Relaxed structures from a DFT study of an O vacancy near the interface of amorphous HfO2 on amorphous InGaZnO4

They can include metastable forms and reference structures, such as a clean host or a free molecule. Learned potentials proposed many of the starting structures, and made any amorphous part.

A periodic cell (Ga40Hf80In40O319Zn40, charge +2), relaxed in HSE06:
519
Lattice="11 11 0 -11 11 0 0 0 26.3517" pbc="T T T"
O -4.933 8.426 0.082
O 5.972 8.57 0.133
O 3.454 9.191 0.133
O 2.585 11.875 0.078
In 1.456 9.524 0.206
In 1.69 20.306 0.189
O 4.102 6.274 0.439
O -5.782 11.136 0.487
O 4.377 16.822 0.455
O -7.569 8.33 0.646
O -0.707 16.362 0.598
Ga 0.853 4.313 0.706
O 5.317 11.233 0.669
Ga 0.889 15.182 0.724
In -1.405 2.101 0.905
O -0.548 5.689 0.931
Zn -5.787 13.063 1.012
In -1.93 13.382 1.037
O 0.094 8.102 1.06
Zn 5.168 13.187 1.096
O 0.189 18.866 1.085
Zn 6.936 7.439 1.451
O -3.273 9.765 1.462
O 7.724 9.845 1.48
Zn -3.993 7.598 1.649
O -3.813 16.388 1.636
O -3.792 5.514 1.718
In -6.204 9.605 1.79
In -1.286 20.497 1.847
O 0.736 21.251 1.821
In 4.852 9.615 1.871
In -9.105 12.001 1.883
O 1.856 16.423 1.861
O 0.774 2.8 1.958
O 1.835 5.301 2.018
In -1.283 9.574 1.971
O 0.751 10.379 2.01
Zn 7.231 11.647 2.013
Zn -3.75 11.503 2.129
In 1.945 12.129 2.112
O -4.107 13.427 2.083
Ga -1.975 16.543 2.107
O 0.951 13.98 2.186
In 3.668 17.647 2.234
O -2.244 18.441 2.23
Ga -1.988 5.57 2.301
Ga 0.634 6.769 2.326
O -7.329 13.093 2.252
O 6.685 13.517 2.33
In 3.659 6.522 2.428
O -2.199 7.496 2.393
O 3.732 13.236 2.411
Ga 0.743 17.789 2.464
O -1.71 3.742 2.651
O -1.789 11.911 2.743
O 9.237 11.949 2.684
O -1.754 14.744 2.7
O -5.632 7.831 2.787
O 5.368 7.776 2.767
O -7.806 10.432 2.84
Zn 2.95 3.707 2.918
O 2.026 7.872 2.854
O 3.26 10.469 2.945
Zn -4.696 15.13 2.913
Zn 6.198 15.272 2.907
Zn 2.903 14.864 2.962
O 2.033 18.855 3.121
O 4.561 4.784 3.436
O -5.127 10.877 3.434
O 5.913 10.886 3.419
O 4.517 15.972 3.465
O -0.521 16.971 3.528
O -0.469 5.999 3.643
Ga -9.396 9.625 3.592
Ga 1.683 9.6 3.56
In 0.139 3.896 3.781
Zn -6.812 11.878 3.769
Zn 4.318 11.958 3.818
Zn 8.175 13.497 3.809
In 0.109 14.933 3.877
O -0.669 20.286 3.899
O -0.696 9.303 3.995
Zn -2.696 13.419 4.004
O -9.775 11.584 4.085
O 1.24 11.7 4.198
O -3.312 5.993 4.545
O -3.328 17.008 4.53
In -1.866 18.594 4.48
O 2.022 4.005 4.598
In -1.856 7.6 4.578
In 10.197 11.398 4.587
In -5.189 7.202 4.749
In 5.841 7.234 4.745
In -0.771 11.35 4.651
O 1.982 15.185 4.657
O 3.678 6.812 4.827
Ga -4.149 10.383 4.897
Ga 6.896 10.402 4.858
O -4.225 14.28 4.939
O -3.703 8.656 4.999
O 7.338 8.67 4.962
O 6.8 14.279 5.043
O 3.713 17.889 4.961
O -0.744 2.659 5.18
O -0.846 13.697 5.219
O -2.799 11.655 5.303
O 8.209 11.68 5.268
O -8.941 9.437 5.441
O 2.028 9.363 5.386
O -7.268 12.694 5.432
In 3.67 4.814 5.542
O 3.757 12.734 5.484
In 3.665 15.899 5.592
Ga -3.723 4.817 5.904
Ga -3.744 15.813 5.862
Ga 3.013 7.98 6.069
In -8.997 11.6 6.109
In 2.039 11.639 6.139
Zn -5.566 13.138 6.076
Zn 5.46 13.185 6.101
Ga -7.983 8.047 6.158
O -5.341 5.633 6.31
O 5.991 11.074 6.329
O -5.367 16.628 6.261
O -5.029 11.093 6.357
O -1.07 18.478 6.428
O -1.072 7.498 6.512
O -0.004 10.735 6.537
O -0.048 21.739 6.489
O 4.769 8.439 6.64
O -6.237 8.487 6.753
Zn 0.414 8.772 6.781
Zn 0.38 19.785 6.769
Ga -0.353 3.043 6.937
Ga -0.379 14.052 6.984
Ga -3.259 11.968 7.144
Ga 7.757 11.974 7.106
O 1.86 7.386 7.339
O 0.081 4.752 7.438
O -2.666 4.888 7.414
Ga 4.882 10.111 7.441
O 0.059 15.766 7.443
O -2.683 15.88 7.37
O 1.823 18.427 7.387
Ga -6.131 10.151 7.507
O 1.004 1.909 7.601
O 3.328 4.511 7.556
Ga -1.23 6.073 7.614
O 0.997 12.933 7.618
O 3.302 15.524 7.589
Ga -1.255 17.091 7.576
Zn 5.54 6.945 7.726
Zn -5.449 6.968 7.75
O 3.128 10.634 7.671
O -7.876 10.698 7.719
O 6.491 13.237 7.725
O -4.512 13.277 7.68
O -1.791 2.168 7.77
O -1.802 13.156 7.802
Zn 1.759 5.585 8.08
O -2.541 10.58 8.101
O 8.454 10.59 8.094
Zn 1.739 16.61 8.101
In 10.395 11.377 8.439
In -0.599 11.362 8.46
O -3.82 7.278 8.716
O 7.174 7.282 8.675
O 0.595 9.494 8.834
O 0.584 20.525 8.832
In -3.194 3.454 8.941
In -3.205 14.468 8.933
O 5.724 10.388 9.022
O -5.244 10.426 9.058
Zn 2.019 2.245 9.169
Zn 2.031 13.267 9.179
Ga 4.2 4.525 9.268
O 4.515 6.424 9.265
In -3.447 9.185 9.284
In 7.544 9.189 9.268
Ga -8.638 9.984 9.276
Ga 2.366 9.974 9.253
Ga 4.198 15.536 9.28
O 4.497 17.438 9.272
O -0.773 17.662 9.32
O -0.757 6.645 9.352
Zn 5.501 12.382 9.448
Zn -5.514 12.388 9.475
O -7.07 13.676 9.547
O 3.935 13.682 9.558
O -7.373 8.908 10.041
O 3.625 8.877 9.986
O -4.899 15.474 10.014
O 6.101 15.483 10.015
O 2.4 5.389 10.103
Ga -0.109 8.304 10.073
O 2.385 16.387 10.123
Ga -0.123 19.322 10.06
O -8.864 11.462 10.286
O 2.149 11.455 10.262
O -3.831 12.955 10.274
O 7.172 12.954 10.29
O -0.91 11.897 10.406
O 10.092 11.902 10.397
In 6.327 6.596 10.544
O -2.01 3.958 10.63
In -4.691 6.602 10.57
Ga 3.15 7.125 10.55
O -1.725 9.006 10.601
O -1.997 14.951 10.605
Ga 3.142 18.131 10.555
O -1.747 20.005 10.595
Ga -1.397 5.683 10.807
Ga -1.383 16.677 10.777
O 1.348 2.755 10.941
O 1.365 13.734 10.969
O 1.386 7.891 11.074
O -4.515 8.777 11.096
O 6.457 8.765 11.073
Ga -6.085 9.834 11.137
Ga 4.893 9.836 11.075
O 1.369 18.896 11.059
O -5.979 11.667 11.322
O 5.024 11.658 11.287
In -2.68 11.682 11.367
In 8.329 11.679 11.369
Ga 1.693 4.404 11.63
O -2.844 6.43 11.63
Zn -10.363 11.598 11.572
Zn 0.649 11.627 11.557
In -7.637 12.841 11.573
In 3.384 12.842 11.583
Ga 1.693 15.399 11.648
O -2.833 17.42 11.598
Zn -4.245 14.353 11.697
Zn 6.776 14.373 11.699
O -0.01 5.204 11.91
O -6.472 6.736 11.869
O 4.543 6.72 11.88
O -0.024 16.19 11.913
O 3.478 3.914 12.146
O 3.479 14.913 12.163
In -1.142 3.238 12.479
In -2.429 8.446 12.53
In -1.174 14.257 12.498
In -2.425 19.433 12.536
O 0.29 9.966 12.568
O 0.253 20.933 12.561
O 4.192 9.415 12.746
O -6.729 9.424 12.828
Ga 4.461 5.206 12.893
Ga 1.032 8.329 12.948
O -3.09 13.173 12.892
O 7.91 13.174 12.897
Ga 4.448 16.234 12.883
O -2.924 10.511 13.002
O 8.091 10.505 13.005
Ga 1.03 19.316 12.95
O -0.245 1.558 13.189
O -0.246 12.58 13.2
O -4.83 15.5 13.181
O 6.174 15.544 13.161
O -8.405 12.02 13.303
O 1.996 6.698 13.435
O -0.622 7.482 13.351
Zn 5.49 8.234 13.414
O 2.648 12.051 13.355
O 1.993 17.698 13.426
O -0.631 18.474 13.37
O 1.154 3.907 13.595
Zn -5.443 8.32 13.603
O 1.151 14.919 13.604
Zn -3.246 5.809 13.743
Zn -3.27 16.791 13.735
O 7.192 7.615 13.783
O -3.747 7.651 13.86
Zn -0.759 10.737 13.929
Zn 10.223 10.72 13.931
O -1.62 4.606 13.992
O -1.641 15.615 14.023
Hf 0.219 5.722 14.121
Zn 3.26 10.321 14.128
Zn -7.737 10.35 14.136
Hf 0.214 16.724 14.135
Hf 1.416 2.118 14.481
Hf 1.395 13.127 14.476
Hf -3.609 11.974 14.621
Hf 7.391 11.984 14.611
O 4.245 5.505 14.72
O 1.825 8.862 14.726
O 4.245 16.53 14.709
O 1.865 19.869 14.71
O -5.364 13.239 15.124
O 5.588 13.28 15.064
Hf 2.982 7.137 15.226
O 4.683 8.237 15.249
Hf 2.999 18.167 15.239
O -6.263 8.214 15.402
O -2.066 10.907 15.367
O 8.909 10.87 15.391
Hf -5.364 15.219 15.423
Hf 5.656 15.245 15.375
O -10.388 11.317 15.491
O 0.632 11.329 15.525
O -3.653 5.15 15.691
O -4.938 10.809 15.71
O 6.019 10.898 15.693
O 8.39 13.343 15.723
O -2.596 13.374 15.718
O -3.708 16.224 15.714
O 1.652 5.666 15.807
O 1.621 16.712 15.784
O 0.042 2.776 15.91
O -0.788 5.975 15.923
O -8.125 13.605 15.861
O 2.784 13.599 15.927
O -7.742 10.798 16.037
O 0.056 13.826 15.951
O -0.821 16.981 15.952
O 3.332 10.722 16.056
Hf -1.789 4.238 16.189
Hf -1.861 15.279 16.241
Hf 4.437 12.296 16.508
Hf -1.041 1.146 16.55
Hf -6.432 12.186 16.58
Hf -1.048 12.17 16.571
O 7.514 8.286 16.715
Hf 5.774 9.113 16.692
Hf 1.273 9.714 16.663
Hf -9.668 9.773 16.665
O -3.46 7.72 16.848
Hf -5.001 9.001 16.851
O -0.187 19.31 17.006
O 2.413 7.851 17.098
O -0.177 8.207 17.081
O 2.405 18.856 17.125
O 5.367 15.282 17.326
Hf 0.63 6.369 17.435
O -5.62 15.286 17.37
Hf 0.588 17.466 17.392
Hf 1.831 3.321 17.505
Hf 1.595 14.27 17.554
O -0.062 4.287 17.655
O -0.676 10.525 17.744
O 5.071 7.431 17.817
O 10.44 10.61 17.802
O -0.312 15.218 17.81
Hf -1.993 19.884 17.918
O -2.66 4.568 17.965
O -5.836 7.485 17.992
Hf -1.993 8.608 18.042
O -2.828 15.601 18.005
Hf -4.222 6.043 18.079
O -4.973 12.503 18.07
O 5.701 12.476 18.07
Hf -4.377 17.096 18.103
O -3.488 9.959 18.183
O -1.64 1.958 18.308
O 2.205 10.194 18.332
O -1.812 12.841 18.312
O -7.419 13.206 18.263
O -6.111 10.055 18.367
O -8.818 10.248 18.37
O 3.344 13.312 18.367
O 2.152 5.112 18.542
O 5.076 9.907 18.52
O 7.924 10.481 18.541
O 1.994 16.118 18.521
O 0.896 12.744 18.579
O 1.128 1.964 18.701
Hf 3.504 8.487 18.909
Hf -7.49 8.515 18.956
O -2.946 18.317 18.989
Hf 5.125 14.254 19.137
O -2.863 7.09 19.187
Hf -5.569 14.206 19.219
O -0.39 17.33 19.19
Hf -1.147 3.716 19.296
O -0.432 6.043 19.307
Hf -1.515 14.671 19.37
O 1.646 7.68 19.605
Hf -4.713 11.063 19.552
Hf -1.137 11.354 19.608
Hf -8.335 11.845 19.639
O -5.208 5.275 19.677
Hf 9.615 11.373 19.658
Hf 2.493 11.776 19.715
O -5.215 16.38 19.682
O 1.691 18.799 19.691
O -1.045 8.974 19.831
Hf 6.236 11.266 19.753
O -1.068 19.993 19.893
O 6.729 13.472 20.156
O -3.799 13.998 20.179
Hf 1.373 5.693 20.348
Hf 1.262 16.754 20.326
O -6.196 12.319 20.381
O 4.465 12.224 20.514
O -2.38 4.659 20.553
O 4.223 7.513 20.57
O -6.743 7.621 20.62
O 3.031 9.87 20.573
O -7.956 9.955 20.596
O -2.883 10.981 20.581
O 0.617 11.033 20.582
O -10.486 11.169 20.609
Hf -1.745 18.006 20.61
O 0.459 3.946 20.696
O -1.244 13.073 20.742
O 0.283 15.06 20.694
O -2.218 16.039 20.713
O -1.286 2.13 20.769
O -6.729 14.769 20.814
O 4.072 14.888 20.783
Hf -1.777 6.551 20.885
Hf 0.764 9.006 20.943
O 8.021 11.129 20.927
Hf 0.826 20.142 20.987
O -5.008 9.829 21.316
O -8.605 12.932 21.367
O 2.167 12.991 21.391
O 5.884 9.944 21.505
Hf 4.616 16.796 21.509
Hf 4.618 5.664 21.563
O 0.124 6.925 21.68
Hf 7.413 14.509 21.731
O 0.1 18.078 21.684
Hf 0.457 2.119 21.789
O -3.144 7.719 21.777
O 2.493 16.94 21.919
O 2.517 5.864 21.96
Hf 0.3 13.368 21.965
Hf -3.324 14.823 21.983
O -3.027 18.767 21.967
Hf 4.196 8.968 22.074
Hf -6.813 9.227 22.22
Hf -3.131 9.669 22.178
O -4.596 5.178 22.275
Hf -6.769 13.31 22.347
Hf 4.019 13.467 22.289
O -4.576 16.313 22.302
O -0.908 9.382 22.369
Hf 7.87 9.765 22.434
O 2.034 8.614 22.51
O -0.962 20.571 22.52
O 2.076 19.693 22.554
O -6.798 11.215 22.82
O -2.13 5.591 22.865
O 6.01 13.405 22.853
O -4.664 13.511 22.95
O 5.02 7.331 23.036
O -5.969 7.373 23.042
O -1.954 13.754 23.236
O -2.468 2.842 23.261
O 4.137 4.249 23.271
O 3.973 15.218 23.296
O -2.378 16.238 23.326
O 0.658 0.758 23.42
Hf 1.426 6.925 23.408
O 0.405 11.855 23.385
Hf 1.493 17.968 23.388
O 0.302 3.27 23.471
Hf -3.823 6.711 23.509
O -2.464 11.019 23.73
O 0.572 14.431 23.661
Hf -3.814 17.722 23.656
O -3.839 8.773 23.959
O 8.472 11.011 24.022
O 3.221 12.46 23.996
O 7.1 8.785 24.122
O 4.068 9.483 24.082
Hf -0.608 10.229 24.153
O -7.779 12.996 24.248
Hf -1.358 4.31 24.276
Hf 10.402 10.405 24.324
Hf -3.39 12.771 24.398
O -7.051 9.29 24.472
Hf -1.129 15.241 24.523
O -0.023 17.047 24.454
O 0.023 5.905 24.555
O 2.929 6.517 24.62
O -4.826 11.346 24.598
O 6.024 11.34 24.637
O 0.553 8.449 24.744
Hf 7.095 13.113 24.65
O 2.91 17.412 24.699
O 0.612 19.624 24.838
O -5.184 5.864 24.867
Hf -6.846 11.246 24.869
Hf 1.206 2.051 24.952
O 5.771 5.966 24.982
Hf 1.321 12.803 25.013
Hf 3.916 4.637 25.203
Hf 4.519 7.681 25.237
O -2.606 6.428 25.257
Hf -6.451 7.494 25.308
Hf 4.146 11.084 25.282
Hf 3.974 15.502 25.255
O -2.688 17.654 25.445
O -2.881 3.707 25.546
O -1.752 9.163 25.648
O -2.798 14.472 25.617
Hf -3.683 9.95 25.708
O 0.339 11.099 25.735
O 5.395 14.035 25.695
Hf -0.873 7.244 25.786
Hf 7.357 10.077 25.768
Hf -0.882 18.27 25.812
O -0.174 0.8 25.876
O -0.326 3.345 25.931
O 2.197 3.776 25.896
O 2.259 14.644 25.907
O -1.645 20.279 25.871
O -8.592 11.351 26.135
O -0.246 13.857 26.09
O -5.731 14.445 26.069
Zn -4.009 5.109 26.222
O -2.853 11.879 26.223
Zn -4.202 15.757 26.188
O 7.914 12.129 26.343
